Relaxed surfaces of NdInPd4Rh2B (P4mm)

Miller indices refer to the conventional cell with roughly a = 4.2 Å, c = 8.1 Å. A slab's termination, or an adsorbate's site, needn't be the most stable one. Unless it was free, the lattice is the bulk crystal's, which may come from another functional.

A (001) slab (2 B, 2 In, 2 Nd, 8 Pd and 4 Rh atoms), relaxed in r2SCAN with the first 9 atoms held:
18
Lattice="4.1934 0 0 0 4.1934 0 0 0 29.7755" pbc="T T F"
Nd 0 0 11.842
Pd 2.097 2.097 12.055
Pd 2.097 0 13.977
Pd 0 2.097 13.977
Pd 2.097 2.097 15.798
In 0 0 15.854
Rh 2.097 0 17.704
Rh 0 2.097 17.704
B 2.097 2.097 18.008
In 0 0 7.845
Pd 2.097 2.097 7.764
Rh 2.097 0 9.64
Rh 0 2.097 9.64
B 2.097 2.097 9.982
Nd 0 0 19.935
Pd 2.097 2.097 20.084
Pd 2.097 0 21.955
Pd 0 2.097 21.955

A (112) slab (5 B, 5 In, 5 Nd, 20 Pd and 10 Rh atoms), relaxed in r2SCAN with the first 18 atoms held:
45
Lattice="5.9304 0 0 0 9.989 0 0 0 26.302" pbc="T T F"
Pd 0 3.059 11.22
Rh 1.483 5.473 11.159
Rh 4.448 5.473 11.159
Pd 1.483 0.714 11.332
Pd 4.448 0.714 11.332
In 2.965 3.104 11.253
Nd 0 8.104 11.257
Pd 2.965 8.275 11.384
B 0 4.837 12.532
Rh 1.483 3.713 13.545
Rh 4.448 3.713 13.545
In 0 1.343 13.639
Pd 2.965 1.298 13.606
Nd 2.965 6.343 13.643
Pd 1.483 8.942 13.718
Pd 4.448 8.942 13.718
Pd 0 6.515 13.77
B 2.965 3.077 14.918
B 0 8.456 8.417
In 0 4.845 8.833
Rh 1.481 7.181 8.781
Rh 4.45 7.181 8.781
Nd 2.965 9.836 8.786
Pd 2.965 4.829 8.86
Pd 0 0.312 9.037
Pd 1.522 2.514 9.014
Pd 4.408 2.514 9.014
B 2.965 6.617 10.175
Pd 0 9.574 15.949
Rh 1.51 2.012 15.967
Rh 4.42 2.012 15.967
Nd 0 4.596 16.041
In 2.965 9.597 15.986
Pd 1.479 7.209 16.06
Pd 4.452 7.209 16.06
Pd 2.965 4.724 16.2
B 0 1.258 17.351
Rh 1.554 0.317 18.221
Rh 4.376 0.317 18.221
Pd 2.965 7.862 18.269
Pd 1.463 5.509 18.404
Pd 4.467 5.509 18.404
In 0 7.939 18.374
Pd 0 3.008 18.48
Nd 2.965 2.852 18.594

A (100) slab (3 B, 3 In, 3 Nd, 12 Pd and 6 Rh atoms), relaxed in r2SCAN with the first 9 atoms held:
27
Lattice="4.1934 0 0 0 8.038 0 0 0 26.0036" pbc="T T F"
Nd 0 2.033 11.953
Pd 2.097 4.168 11.953
In 0 6.045 11.953
Rh 2.097 7.895 11.953
B 2.097 0.161 14.05
Pd 2.097 2.246 14.05
Pd 0 4.168 14.05
Pd 2.097 5.989 14.05
Rh 0 7.895 14.05
Nd 0 2.027 7.657
In 0 6.105 7.805
Pd 2.097 4.255 7.902
Rh 2.097 7.954 7.89
Pd 2.097 2.235 9.759
Pd 0 4.13 9.81
Rh 0 7.987 9.828
B 2.097 0.163 9.882
Pd 2.097 6.01 9.932
In 0 6.03 16.143
Rh 2.097 7.871 16.101
Nd 0 2.053 16.223
Pd 2.097 4.174 16.168
Rh 0 7.937 18.115
B 2.097 0.209 18.174
Pd 0 4.231 18.156
Pd 2.097 6.096 18.217
Pd 2.097 2.239 18.329

A (113) slab (6 B, 6 In, 6 Nd, 24 Pd and 12 Rh atoms), relaxed in r2SCAN with the first 21 atoms held:
54
Lattice="5.9304 0 0 2.9652 11.9892 0 0 0 27.4392" pbc="T T F"
B 2.965 5.497 11.736
Pd 4.448 11.484 11.727
Pd 7.413 11.484 11.727
Pd 5.93 1.815 12.084
In 2.965 1.852 12.125
Rh 1.483 4.193 12.505
Rh 4.448 4.193 12.505
Nd 5.93 6.752 13.125
Pd 2.965 6.895 13.283
B 5.93 3.297 13.724
Pd 4.448 9.284 13.715
Pd 7.413 9.284 13.715
In 2.965 11.642 14.113
Pd 5.93 11.604 14.072
Rh 1.483 1.993 14.493
Rh 4.448 1.993 14.493
Nd 2.965 4.552 15.113
Pd 5.93 4.695 15.271
B 2.965 1.097 15.712
Pd 4.448 7.084 15.703
Pd 7.413 7.084 15.703
In 2.965 6.23 8.239
Pd 5.93 6.109 8.25
B 2.965 9.843 8.427
Rh 4.45 8.512 8.547
Rh 7.411 8.512 8.547
Nd 5.93 11.141 9.05
Pd 2.965 11.541 9.394
Pd 1.54 1.717 9.807
Pd 4.39 1.717 9.807
B 5.93 7.72 9.818
Pd 2.965 4.073 10.025
In 5.93 4.01 10.113
Rh 4.457 6.379 10.565
Rh 7.404 6.379 10.565
Nd 2.965 8.964 11.126
Pd 5.93 9.158 11.294
Pd 2.965 9.412 16.006
In 5.93 9.448 16.058
Rh 4.47 11.805 16.5
Rh 7.391 11.805 16.5
Nd 5.93 2.377 17.086
Pd 2.965 2.492 17.237
Pd 1.521 4.946 17.699
Pd 4.41 4.946 17.699
B 2.965 10.755 17.681
Pd 5.93 7.273 17.982
In 2.965 7.315 18.108
Rh 4.506 9.666 18.38
Rh 7.354 9.666 18.38
Pd 5.93 0.258 19.121
Nd 2.965 0.116 19.209
Pd 1.499 2.636 19.515
Pd 4.432 2.636 19.515

A (111) slab (4 B, 4 In, 4 Nd, 16 Pd and 8 Rh atoms), relaxed in r2SCAN with the first 14 atoms held:
36
Lattice="5.9304 0 0 2.9652 8.5675 0 0 0 25.9166" pbc="T T F"
Pd 1.483 1.345 11.303
Pd 4.448 1.345 11.303
B 2.965 5.64 11.307
Nd 5.93 7.396 11.955
Pd 2.965 7.596 12.028
Rh 4.448 4.842 12.593
Rh 7.413 4.842 12.593
Pd 5.93 2.54 13.324
In 2.965 2.592 13.343
Pd 1.483 0.319 14.085
Pd 4.448 0.319 14.085
B 5.93 4.614 14.089
Nd 2.965 6.369 14.737
Pd 5.93 6.57 14.81
Pd 5.93 4.718 7.844
In 2.965 4.521 7.894
Pd 1.476 2.34 8.64
Pd 4.455 2.34 8.64
B 5.93 6.654 8.656
Nd 2.965 8.405 9.073
Pd 2.965 0.032 9.203
Rh 4.417 5.91 9.784
Rh 7.444 5.91 9.784
Pd 2.965 3.585 10.583
In 5.93 3.63 10.588
Rh 1.473 3.829 15.312
Rh 4.457 3.829 15.312
Pd 2.965 1.563 16.076
In 5.93 1.578 16.202
B 2.965 4.129 16.824
Pd 4.458 7.905 16.774
Pd 7.403 7.905 16.774
Nd 5.93 5.434 17.622
Rh 1.535 3.142 17.895
Rh 4.395 3.142 17.895
Pd 2.965 5.859 17.881
